Relaxed structures: F-43m NiMnSb(100) on P4/mmm CoPt(001)

2 cells of NiMnSb(100) on 5 of CoPt(001), with [010] along [120]; the film is strained by +1.8% and +1.8% in the plane and −2.0% along its normal. The learned potential PET-MAD placed the film on the substrate, for up to three pairs of terminations. DFT then relaxed up to 6 Å on each side of the interface, with the rest of the substrate held and the rest of the film rigid, and the same atoms of each slab alone.

The interface (20 Co, 8 Mn, 8 Ni, 20 Pt and 8 Sb atoms), relaxed in r2SCAN+rVV10:
64
Lattice="2.6719 5.3438 0 -5.3438 2.6719 0 0 0 38.4" pbc="T T F"
Pt -1.336 1.336 6.658
Pt -4.008 4.008 6.658
Pt -1.336 4.008 6.658
Pt 1.336 4.008 6.658
Pt -1.336 6.68 6.658
Co 0 0 8.514
Co -2.672 2.672 8.514
Co 0 2.672 8.514
Co -2.672 5.344 8.514
Co 0 5.344 8.514
Pt -1.336 1.336 10.369
Pt -4.008 4.008 10.369
Pt -1.336 4.008 10.369
Pt 1.336 4.008 10.369
Pt -1.336 6.68 10.369
Co 0 0 12.225
Co -2.672 2.672 12.225
Co 0 2.672 12.225
Co -2.672 5.344 12.225
Co 0 5.344 12.225
Pt -1.336 1.336 14.081
Pt -4.008 4.008 14.081
Pt -1.336 4.008 14.081
Pt 1.336 4.008 14.081
Pt -1.336 6.68 14.081
Co 0 -0.001 15.926
Co -2.66 2.702 15.932
Co -0.042 2.685 15.933
Co -2.629 5.33 15.934
Co -0.013 5.314 15.933
Pt -1.357 1.34 17.795
Pt -4.013 4.019 17.763
Pt 1.34 3.995 17.762
Pt -1.315 6.675 17.796
Pt -1.336 4.007 17.863
Co 2.67 5.343 19.46
Co -0.059 2.62 19.665
Co -2.795 2.786 19.71
Co 0.119 5.23 19.705
Co -2.611 5.39 19.662
Mn -1.335 4.008 21.565
Sb -2.658 1.333 21.845
Mn -5.321 2.676 21.825
Sb -4 5.354 21.844
Ni -0.646 2.007 23.251
Ni -2.004 6.011 23.252
Mn -2.661 1.337 24.695
Sb -5.333 2.673 24.709
Sb -1.326 4.008 24.66
Mn -3.997 5.344 24.711
Ni -3.322 3.341 26.147
Ni 0.671 4.676 26.146
Sb -2.661 1.336 27.599
Mn -5.333 2.672 27.599
Mn -1.325 4.008 27.599
Sb -3.997 5.344 27.599
Ni -0.657 2.004 29.036
Ni -1.993 6.012 29.036
Mn -2.661 1.336 30.473
Sb -5.333 2.672 30.473
Sb -1.325 4.008 30.473
Mn -3.997 5.344 30.473
Ni -3.329 3.34 31.91
Ni 0.678 4.676 31.91

The strained slab of F-43m NiMnSb(100) alone (8 Mn, 8 Ni and 8 Sb atoms), relaxed in r2SCAN+rVV10:
24
Lattice="2.6719 5.3438 0 -5.3438 2.6719 0 0 0 24" pbc="T T F"
Sb -2.666 1.338 6.893
Sb -4.002 5.346 6.893
Mn -5.337 2.674 6.975
Mn -1.329 4.01 6.975
Ni -0.662 2.006 8.397
Ni -1.998 6.014 8.397
Mn -2.665 1.338 9.783
Mn -4.001 5.346 9.783
Sb -5.337 2.674 9.851
Sb -1.33 4.01 9.851
Ni -3.333 3.342 11.283
Ni 0.674 4.678 11.283
Sb -2.665 1.338 12.718
Mn -5.337 2.674 12.718
Mn -1.329 4.01 12.718
Sb -4.001 5.346 12.718
Ni -0.661 2.006 14.155
Ni -1.997 6.014 14.155
Mn -2.665 1.338 15.592
Sb -5.337 2.674 15.592
Sb -1.329 4.01 15.592
Mn -4.001 5.346 15.592
Ni -3.333 3.342 17.029
Ni 0.675 4.678 17.029

The interface (20 Co, 8 Mn, 8 Ni, 20 Pt and 8 Sb atoms), relaxed in r2SCAN+rVV10:
64
Lattice="2.6719 5.3438 0 -5.3438 2.6719 0 0 0 38.4" pbc="T T F"
Co 0 0 6.543
Co -2.672 2.672 6.543
Co 0 2.672 6.543
Co -2.672 5.344 6.543
Co 0 5.344 6.543
Pt -1.336 1.336 8.398
Pt -4.008 4.008 8.398
Pt -1.336 4.008 8.398
Pt 1.336 4.008 8.398
Pt -1.336 6.68 8.398
Co 0 0 10.254
Co -2.672 2.672 10.254
Co 0 2.672 10.254
Co -2.672 5.344 10.254
Co 0 5.344 10.254
Pt -1.336 1.336 12.109
Pt -4.008 4.008 12.109
Pt -1.336 4.008 12.109
Pt 1.336 4.008 12.109
Pt -1.336 6.68 12.109
Co 0 0 13.965
Co -2.672 2.672 13.965
Co 0 2.672 13.965
Co -2.672 5.344 13.965
Co 0 5.344 13.965
Pt -1.324 1.327 15.796
Pt -1.349 4.016 15.794
Pt 1.328 3.993 15.796
Pt -1.328 6.693 15.799
Pt -4.009 4.007 15.89
Co -2.582 2.573 17.682
Co -0.087 2.78 17.683
Co 0 5.34 17.705
Co 2.574 5.268 17.671
Co -2.58 5.412 17.671
Pt -4.011 4.007 19.209
Pt 1.311 3.985 19.535
Pt -1.312 6.7 19.521
Pt -1.306 1.309 19.561
Pt -1.371 4.035 19.577
Mn 0.004 5.355 21.563
Mn -3.945 4.038 21.715
Sb -1.302 2.666 21.864
Sb -2.649 6.721 21.86
Ni 0.687 3.351 23.249
Ni -3.303 2.028 23.253
Mn -1.308 2.689 24.726
Sb -3.979 4.025 24.696
Sb 0.025 5.359 24.663
Mn -2.645 6.696 24.723
Ni -0.647 0.682 26.148
Ni -1.972 4.695 26.15
Sb -1.309 2.688 27.603
Mn -3.981 4.024 27.603
Mn 0.027 5.36 27.603
Sb -2.645 6.696 27.603
Ni -3.313 2.02 29.04
Ni 0.695 3.356 29.04
Mn -1.309 2.688 30.477
Sb -3.981 4.024 30.477
Sb 0.027 5.36 30.477
Mn -2.645 6.696 30.477
Ni -0.641 0.684 31.914
Ni -1.977 4.692 31.914

The interface (20 Co, 8 Mn, 8 Ni, 20 Pt and 8 Sb atoms), relaxed in r2SCAN+rVV10:
64
Lattice="2.6719 5.3438 0 -5.3438 2.6719 0 0 0 38.4" pbc="T T F"
Pt -1.336 1.336 6.798
Pt -4.008 4.008 6.798
Pt -1.336 4.008 6.798
Pt 1.336 4.008 6.798
Pt -1.336 6.68 6.798
Co 0 0 8.653
Co -2.672 2.672 8.653
Co 0 2.672 8.653
Co -2.672 5.344 8.653
Co 0 5.344 8.653
Pt -1.336 1.336 10.509
Pt -4.008 4.008 10.509
Pt -1.336 4.008 10.509
Pt 1.336 4.008 10.509
Pt -1.336 6.68 10.509
Co 0 0 12.365
Co -2.672 2.672 12.365
Co 0 2.672 12.365
Co -2.672 5.344 12.365
Co 0 5.344 12.365
Pt -1.336 1.336 14.22
Pt -4.008 4.008 14.22
Pt -1.336 4.008 14.22
Pt 1.336 4.008 14.22
Pt -1.336 6.68 14.22
Co -2.712 2.612 16.099
Co -0.003 2.593 16.066
Co -2.704 5.379 16.092
Co -0.006 5.4 16.082
Co -2.684 7.978 16.112
Pt -1.349 4.016 17.749
Pt -1.361 1.324 17.947
Pt -4.012 3.952 17.945
Pt 1.266 3.957 17.879
Pt -1.398 6.653 18.07
Co -1.91 3.142 19.917
Co 2.193 5.029 19.877
Co -2.943 5.298 19.93
Co 0.054 1.941 20.016
Co 0.091 6.237 20.086
Ni -3.894 2.836 21.045
Ni 0.108 4.079 20.989
Mn -1.9 3.436 22.445
Mn 2.055 4.794 22.416
Sb -0.614 6.118 22.549
Sb 0.727 2.103 22.553
Ni -1.284 1.429 23.993
Ni -2.621 5.441 23.956
Mn 0.715 2.093 25.429
Sb -1.963 3.433 25.413
Sb 2.046 4.762 25.41
Mn -0.623 6.101 25.426
Ni -3.967 2.76 26.87
Ni 0.041 4.096 26.87
Sb 0.709 2.092 28.307
Mn -1.963 3.428 28.307
Mn 2.045 4.763 28.307
Sb -0.627 6.099 28.307
Ni -1.295 1.424 29.744
Ni -2.631 5.431 29.744
Mn 0.709 2.092 31.181
Sb -1.963 3.428 31.181
Sb 2.045 4.763 31.181
Mn -0.627 6.099 31.181

The strained slab of F-43m NiMnSb(100) alone (8 Mn, 8 Ni and 8 Sb atoms), relaxed in r2SCAN+rVV10:
24
Lattice="2.6719 5.3438 0 -5.3438 2.6719 0 0 0 24" pbc="T T F"
Ni -3.996 2.685 7.106
Ni 0.012 4.021 7.106
Sb 0.68 2.017 8.317
Sb -0.656 6.025 8.317
Mn -1.992 3.353 8.411
Mn 2.015 4.689 8.411
Ni -1.324 1.349 9.827
Ni -2.66 5.357 9.827
Mn 0.68 2.017 11.226
Mn -0.656 6.024 11.226
Sb -1.993 3.353 11.288
Sb 2.015 4.689 11.288
Ni -3.996 2.684 12.718
Ni 0.011 4.021 12.718
Sb 0.679 2.017 14.155
Mn -1.992 3.353 14.155
Mn 2.015 4.688 14.155
Sb -0.656 6.024 14.155
Ni -1.324 1.349 15.592
Ni -2.66 5.356 15.592
Mn 0.679 2.017 17.029
Sb -1.992 3.353 17.029
Sb 2.015 4.688 17.029
Mn -0.656 6.024 17.029
